Relaxed crystal structures

Sr6NiIn2 (Immm), relaxed in r2SCAN:
{"group": "Immm", "cell": {"a": 10.593, "b": 11.111, "c": 11.695}, "sites": [["Sr", "8n", 0.2934, 0.1735, 0], ["Sr", "8m", 0.3162, 0, 0.3221], ["Sr", "8l", 0, 0.1817, 0.2496], ["Ni", "4j", 0.5, 0, 0.0979], ["In", "4g", 0, 0.3234, 0], ["In", "2c", 0.5, 0.5, 0], ["In", "2a", 0, 0, 0]]}

Ba13Ni2In4 (Immm), relaxed in r2SCAN:
{"group": "Immm", "cell": {"a": 11.918, "b": 13.046, "c": 12.367}, "sites": [["Ba", "8n", 0.3303, 0.1799, 0], ["Ba", "8m", 0.327, 0, 0.286], ["Ba", "8l", 0, 0.1823, 0.1823], ["Ba", "2c", 0.5, 0.5, 0], ["Ni", "4j", 0.5, 0, 0.0905], ["In", "4g", 0, 0.3882, 0], ["In", "4e", 0.1239, 0, 0]]}

Ba13Ni2In4 (C2), relaxed in r2SCAN:
{"group": "C2", "cell": {"a": 17.766, "b": 11.822, "c": 12.365, "beta": 133.54}, "sites": [["Ba", "2a", 0, 0, 0], ["Ba", "4c", 0.0002, 0.5543, 0.1939], ["Ba", "4c", 0.0054, 0.2144, 0.2573], ["Ba", "4c", 0.1759, 0.5751, 0.6745], ["Ba", "4c", 0.1836, 0.8929, 0.8662], ["Ba", "4c", 0.1871, 0.8914, 0.5046], ["Ba", "4c", 0.1967, 0.2374, 0.7004], ["Ni", "4c", 0, 0.3981, 0.4093], ["In", "2b", 0, 0.0333, 0.5], ["In", "2b", 0, 0.7842, 0.5], ["In", "4c", 0.1132, 0.3089, 0.111]]}

Ba7NiIn2 (Imm2), relaxed in r2SCAN:
{"group": "Imm2", "cell": {"a": 12.998, "b": 13.249, "c": 11.49}, "sites": [["Ba", "2a", 0, 0, 0], ["Ba", "2a", 0, 0, 0.3849], ["Ba", "4c", 0.3011, 0, 0.4547], ["Ba", "4c", 0.32, 0, 0.1164], ["Ba", "4d", 0, 0.2363, 0.6073], ["Ba", "4d", 0, 0.2688, 0.951], ["Ba", "8e", 0.1839, 0.3208, 0.2801], ["Ni", "4d", 0, 0.4162, 0.7821], ["In", "2b", 0, 0.5, 0.1451], ["In", "2b", 0, 0.5, 0.3992], ["In", "4c", 0.1129, 0, 0.7202]]}

Ba7NiIn2 (C2), no spin, relaxed in r2SCAN:
{"group": "C2", "cell": {"a": 18.686, "b": 11.635, "c": 13.433, "beta": 135.93}, "sites": [["Ba", "2a", 0, -0.0349, 0], ["Ba", "2a", 0, 0.539, 0], ["Ba", "4c", 0.9933, 0.5758, 0.2713], ["Ba", "4c", 0.0005, 0.2094, 0.2432], ["Ba", "4c", 0.1924, 0.5449, 0.6864], ["Ba", "4c", 0.1916, 0.8807, 0.8607], ["Ba", "4c", 0.1917, 0.8801, 0.5224], ["Ba", "4c", 0.1793, 0.2185, 0.6801], ["Ni", "4c", -0.001, 0.384, 0.4158], ["In", "2b", 0, 0.0015, 0.5], ["In", "2b", 0, 0.7489, 0.5], ["In", "4c", 0.1149, 0.2666, 0.1144]]}

Ba7NiIn2 (Imm2), relaxed in r2SCAN:
{"group": "Imm2", "cell": {"a": 12.687, "b": 13.254, "c": 12.163}, "sites": [["Ba", "2a", 0, 0, 0.965], ["Ba", "2a", 0, 0, 0.4827], ["Ba", "8e", 0.15, 0.3534, 0.5704], ["Ba", "8e", 0.1773, 0.3411, 0.8921], ["Ba", "4d", 0, 0.2348, 0.2167], ["Ba", "4c", 0.3208, 0, 0.7504], ["Ni", "4d", 0, 0.4139, 0.3978], ["In", "2b", 0, 0.5, 0.0293], ["In", "2b", 0, 0.5, 0.7601], ["In", "4c", 0.148, 0, 0.2206]]}
